Relaxed structures: amorphous Co64B17Fe10Ta9

A learned potential made each cell by melting and quenching, and DFT then relaxed it at 0 K.

A cell of the glass, with its volume free (17 B, 64 Co, 10 Fe and 9 Ta atoms), relaxed in r2SCAN:
100
Lattice="10.2083 0 0 0 10.2083 0 0 0 10.2083" pbc="T T T"
Co 6.56 3.684 0.026
Co 7.164 10.095 0.009
Co 6.983 6.031 0.137
Co 9.432 6.572 0.22
B 6.471 1.772 0.641
Co 9.622 10.141 0.721
Co 4.352 2.723 0.806
Co 2.096 9.256 0.815
Co 5.751 7.927 0.892
Co 1.462 6.86 1.029
Fe 8.198 8.257 0.983
Ta 4.88 0.123 1.319
Co 2.464 1.203 1.341
Fe 0.594 4.712 1.348
Co 3.039 5.08 1.395
Fe 0.121 2.309 1.498
B 0.15 8.426 1.488
Co 5.429 5.272 1.684
Co 3.677 7.411 1.759
Ta 8.23 4.511 1.864
Ta 7.955 1.125 2.253
Co 6.036 2.868 2.368
B 6.878 9.101 2.514
Co 2.062 3.2 2.64
Co 7.185 6.885 2.631
B 1.601 8.169 2.578
Co 9.879 6.7 2.716
B 5.253 8.426 2.92
Ta 0.856 0.337 3.037
Fe 8.959 8.992 3.148
Co 3.266 9.255 3.158
Co 2.07 6.174 3.314
Co 3.683 1.645 3.414
Co 4.08 4.053 3.373
B 9.742 2.31 3.457
Co 5.611 0.102 3.609
Co 0.148 4.222 3.551
Fe 4.585 6.613 3.838
Co 6.272 4.937 3.854
Fe 7.905 3.215 4.032
B 7.51 9.996 4.123
Co 8.445 5.579 4.391
B 8.978 7.47 4.455
Co 5.782 2.47 4.624
Fe 6.833 8.029 4.67
Co 8.934 1.099 4.77
Ta 0.942 8.31 4.812
Co 1.177 2.236 4.888
Co 2.307 4.383 4.991
Co 2.632 0.215 5.106
Co 0.409 5.945 5.133
B 4.638 0.78 5.195
Co 4.582 8.77 5.228
B 0.528 0.364 5.521
Co 2.939 6.772 5.495
Co 9.505 3.503 5.643
Co 4.779 4.43 5.609
Co 6.591 0.374 5.793
Co 3.498 2.463 5.797
Co 8.728 9.271 5.796
B 7.678 2.209 5.966
Fe 7.267 4.669 6.172
Co 5.679 6.526 6.201
B 2.529 8.88 6.433
Co 9.056 7.201 6.475
B 1.42 5.272 6.682
Co 5.79 2.395 6.94
Co 9.97 1.629 6.952
Co 4.358 0.286 7.143
Co 2.109 1.05 7.172
Fe 6.564 8.517 7.187
Co 1.546 3.342 7.27
Co 9.693 5.065 7.279
Co 1.324 7.225 7.279
Co 0.394 9.45 7.26
Co 4.011 7.943 7.36
Ta 3.545 5.407 7.484
Co 7.983 3.122 7.79
Ta 7.921 0.638 7.911
Co 5.95 4.5 8.111
Co 7.635 6.341 8.114
Co 3.757 2.925 8.243
B 9.947 3.22 8.311
B 9.735 6.832 8.387
Co 2.5 9.232 8.541
Co 8.66 8.568 8.686
Co 5.378 6.777 8.816
Co 5.651 1.522 9.078
Ta 1.267 5.343 9.144
Co 5.114 9.258 9.086
Ta 0.689 1.096 9.26
Fe 3.397 0.917 9.408
B 6.872 8.105 9.387
Co 8.747 4.595 9.485
Co 0.617 8.274 9.472
Co 3.231 7.255 9.635
Co 4.295 4.767 9.773
B 0.073 3.335 10
Co 8.488 2.15 10.106
Co 2.166 3.152 10.164

A cell of the glass, with its volume free (17 B, 64 Co, 10 Fe and 9 Ta atoms), relaxed in r2SCAN:
100
Lattice="10.2073 0 0 0 10.2073 0 0 0 10.2073" pbc="T T T"
Co 3.675 7.872 0.031
Co 0.441 0.026 0.066
Co 4.944 0.184 0.086
Co 8.108 2.905 0.228
Co 6.204 8.093 0.198
B 3.812 1.959 0.301
Co 7.497 5.881 0.252
B 5.916 4.401 0.358
Co 8.631 8.565 0.541
Co 9.939 6.524 0.616
Co 3.632 4.498 0.722
Co 2.672 0.094 0.893
Co 0.018 2.222 1.097
Co 1.274 8.192 1.077
Fe 1.26 4.454 1.185
B 6.649 9.711 1.157
Fe 5.367 6.317 1.409
B 6.673 3.048 1.517
Co 9.058 4.592 1.63
Fe 8.609 0.472 1.812
Co 2.393 2.322 1.855
B 4.187 1.172 1.968
Co 4.794 3.091 1.981
Co 6.264 1.14 2.145
Ta 2.928 6.458 2.135
Ta 4.502 8.992 2.095
Co 0.861 0.149 2.43
Co 8.049 6.691 2.498
Co 6.685 4.757 2.557
Co 9.567 8.466 2.789
Co 7.116 8.826 2.784
Co 8.128 2.766 2.913
Co 0.519 6.058 2.872
Co 0.25 3.486 3.13
Co 3.04 0.314 3.42
Co 2.372 4.246 3.45
Co 1.72 8.386 3.428
B 1.51 1.858 3.529
Co 4.557 4.85 3.673
B 7.41 1.147 3.876
Co 9.73 1.335 3.934
Ta 5.475 7.237 3.965
Co 3.656 2.368 4.093
Co 5.996 2.789 4.111
Co 8.773 4.99 4.083
Fe 5.487 0.035 4.275
B 3.566 8.691 4.308
B 0.036 9.435 4.561
Co 8.221 9.732 4.623
Fe 2.593 6.392 4.787
Co 10.186 7.211 4.783
Co 7.855 7.392 4.843
B 9.453 3.208 4.935
Co 6.697 5.25 4.924
Fe 1.548 0.519 5.183
Co 0.622 4.982 5.246
Co 1.218 2.787 5.296
B 4.581 5.753 5.523
Co 3.163 4.145 5.772
Co 1.721 8.542 5.782
Co 6.755 1.148 5.944
Co 7.635 3.302 5.855
Co 4.158 7.805 6.017
Co 4.665 2.26 6.146
Co 6.452 8.94 6.177
Ta 3.778 10.163 6.335
Ta 9.459 1.095 6.353
Co 9.436 8.616 6.543
Fe 8.836 6.054 6.579
Co 5.473 4.366 6.659
Co 6.098 6.637 6.783
Co 1.166 6.584 6.869
Co 9.642 3.626 7.034
Co 2.283 1.956 7.153
Co 3.584 5.928 7.329
B 7.487 10.117 7.449
B 6.16 2.627 7.505
Co 1.635 4.173 7.607
Co 1.185 10.017 7.655
Co 2.728 8.169 7.95
Co 5.593 0.735 8.012
B 0.04 5.422 7.995
Co 7.905 1.926 8.146
Fe 5.037 8.58 8.306
Ta 7.317 4.482 8.379
Ta 7.626 7.774 8.369
Co 9.149 9.916 8.53
Co 0.25 1.934 8.648
Ta 4.111 3.51 8.552
Co 3.14 0.515 8.818
Fe 0.231 7.915 8.762
B 9.037 6.067 9.03
Fe 5.174 6.099 9.145
Ta 2.085 5.996 9.353
Co 9.927 4.208 9.543
B 2.019 9.065 9.546
Co 7.226 0.218 9.705
Co 2.048 2.857 9.722
B 8.976 1.212 9.873
Co 5.854 2.42 9.886

A cell of the glass, with its volume free (17 B, 64 Co, 10 Fe and 9 Ta atoms), relaxed in r2SCAN:
100
Lattice="10.1951 0 0 0 10.1951 0 0 0 10.1951" pbc="T T T"
Fe 8.455 7.891 0.008
Co 4.822 8.911 0.185
Co 3.988 1.038 0.359
Ta 5.947 6.746 0.37
Ta 2.694 7.118 0.504
Fe 6.236 0.686 0.722
Co 7.946 2.237 0.83
Co 0.278 2.595 0.959
Co 8.67 10.034 0.996
Co 6.68 4.376 1.117
Co 2.65 9.463 1.089
Fe 9.104 4.463 1.156
Co 1.187 5.151 1.202
B 3.092 4.9 1.425
Co 0.729 0.371 1.617
Co 0.413 7.831 1.642
Co 4.496 3.198 1.766
Co 6.757 8.645 1.828
Co 8.297 6.512 1.858
B 6.376 2.495 2.175
B 9.307 1.43 2.298
Co 4.676 5.605 2.318
B 8.745 8.455 2.264
Co 4.773 10.128 2.412
Fe 4.456 7.895 2.529
Ta 2.835 1.475 2.69
B 6.446 6.785 2.703
Co 2.259 3.878 2.918
Co 8.293 3.099 2.986
Co 2.149 6.344 3.102
Co 10.17 4.957 3.196
Ta 7.343 0.527 3.27
Ta 2.046 8.833 3.436
Co 0.496 2.455 3.509
Co 6.009 4.108 3.516
Fe 9.779 9.795 3.45
B 4.038 3.413 3.733
Co 5.245 1.874 3.9
Co 7.902 5.347 3.875
Co 10.015 7.223 3.893
Co 7.81 7.843 3.947
Co 5.801 8.912 4.332
Co 3.633 5.225 4.55
Co 5.836 6.283 4.522
B 9.36 3.675 4.617
Co 3.875 0.119 4.749
Fe 3.823 7.557 4.88
Fe 1.347 0.824 4.986
Co 9.042 1.488 4.978
Co 1.281 4.623 5.092
B 0.397 8.949 5.215
Co 2.863 2.802 5.309
Co 7.396 3.061 5.273
Fe 1.454 6.979 5.572
Co 8.482 9.49 5.596
Co 6.433 0.759 5.74
Co 9.263 5.488 5.694
Fe 5.081 3.803 5.79
Co 2.334 9.198 6.13
Co 0.285 2.822 6.177
Co 7.112 7.519 6.182
Co 7.105 5.024 6.44
Co 9.572 7.637 6.515
Co 4.879 8.958 6.598
Co 4.42 1.349 6.661
Co 5.092 6.252 6.684
Co 2.882 5.521 6.788
B 3.248 7.594 6.904
B 6.869 9.437 6.924
Fe 8.235 1.356 7.24
B 1.949 3.726 7.165
Co 2.252 1.607 7.322
Ta 0.366 10.067 7.395
Co 6.301 2.699 7.522
Co 0.355 5.23 7.549
Co 3.937 3.591 7.912
Co 1.563 7.472 8.059
Co 8.118 6.497 8.162
Co 8.292 9.298 8.346
Co 6.189 8.002 8.38
Co 5.907 0.316 8.475
Co 0.605 2.865 8.496
B 9.783 7.821 8.456
Co 6.126 5.022 8.561
Co 4.073 6.949 8.65
Ta 3.248 9.51 8.557
B 4.048 1.666 8.656
Ta 8.411 3.772 8.843
Co 2.172 5.177 9.007
B 7.351 1.637 9.168
Co 9.396 1.159 9.383
Co 1.575 0.875 9.601
Co 5.651 2.776 9.771
B 0.442 4.273 9.808
Co 10.065 6.257 9.77
Co 0.518 8.998 9.825
B 6.821 9.129 9.957
Co 4.387 4.876 10.097
B 8 5.729 10.085
Ta 2.637 3.041 10.151

A cell of the glass, with its volume free (17 B, 64 Co, 10 Fe and 9 Ta atoms), relaxed in r2SCAN:
100
Lattice="10.2286 0 0 0 10.2286 0 0 0 10.2286" pbc="T T T"
Co 9.972 6.778 0.011
Fe 5.008 7.667 0.294
Co 1.962 5.57 0.62
Co 5.805 9.88 0.634
Fe 8.063 3.407 0.7
Co 6.714 5.922 0.733
Co 8.079 0.695 0.794
Fe 2.535 1.659 0.823
B 8.663 5.483 0.869
Co 10.224 1.695 1.076
Co 6.033 2.226 1.07
Co 9.924 9.166 1.156
Co 4.274 5.313 1.309
Co 3.359 9.725 1.336
B 1.284 0.08 1.637
B 6.699 7.759 1.601
B 5.992 4.25 1.698
Co 1.5 3.495 1.853
Co 8.541 7.173 2.014
Co 0.964 7.301 1.964
Co 3.358 7.473 2.015
Co 3.927 3.118 2.205
Co 10.18 5.234 2.156
Co 7.811 2.019 2.641
Co 7.588 9.419 2.571
Co 5.044 0.813 2.706
Co 5.324 8.637 2.71
Fe 7.842 4.754 2.766
Co 2.457 5.482 2.931
Co 2.232 1.195 3.049
Co 6.003 6.278 2.951
Co 9.762 3.076 3.172
B 9.436 8.418 3.346
Co 1.248 9.124 3.315
Ta 9.744 0.587 3.412
Co 5.968 3.301 3.49
B 2.245 7.417 3.74
B 2.505 3.098 3.793
Co 3.524 9.437 3.897
B 9.462 4.918 4.146
Co 0.367 6.737 4.095
Co 4.076 4.57 4.302
Fe 4.194 7.059 4.285
Co 1.184 4.375 4.443
Co 8.188 6.599 4.432
Co 6.86 1.272 4.499
B 6.346 7.623 4.547
B 2.017 0.229 4.931
Ta 4.006 1.665 4.913
Co 8.236 9.299 4.874
Co 5.707 9.482 4.923
Co 1.065 2.028 5.053
Fe 7.813 3.81 5.055
B 9.827 3.418 5.205
Co 6.084 5.628 5.246
Co 2.396 6.079 5.547
Co 2.048 8.388 5.547
Co 0.241 10.012 5.752
Co 5.499 3.448 5.874
Co 9.788 7.819 5.923
Co 2.77 3.573 6.058
Co 9.999 5.441 6.099
Ta 8.759 1.566 6.286
Co 4.961 7.478 6.387
Co 7.265 7.754 6.469
Co 3.888 9.673 6.519
B 7.131 9.955 6.451
Co 5.88 1.181 6.619
Co 7.822 5.516 6.809
Co 4.226 5.252 7.022
Fe 0.478 3.313 7.1
Ta 2.106 1.059 7.281
Co 7.051 3.427 7.523
Co 8.689 9.375 7.528
Co 2.904 7.498 7.558
Fe 0.973 8.827 7.656
Co 4.416 2.733 7.819
B 4.548 0.728 7.957
B 2.5 3.335 7.975
B 9.517 4.794 7.968
Co 9.317 7.014 8.032
Co 5.96 9.191 8.007
Ta 1.563 5.512 8.158
Co 6.294 6.58 8.432
B 4.58 7.718 8.473
Co 8.949 2.776 8.73
Ta 6.885 1.192 8.899
Co 9.502 0.53 9.103
Co 3.781 9.514 9.089
Co 8.066 5.172 9.199
Fe 1.101 2.419 9.267
Co 3.872 5.975 9.265
B 10.031 8.703 9.346
Ta 5.585 4.105 9.564
Co 1.413 0.039 9.771
Co 4.425 1.48 9.887
Co 3.044 3.707 9.863
Ta 7.752 8.397 9.874
Ta 2.083 7.9 9.95
Fe 0.04 4.335 10.078
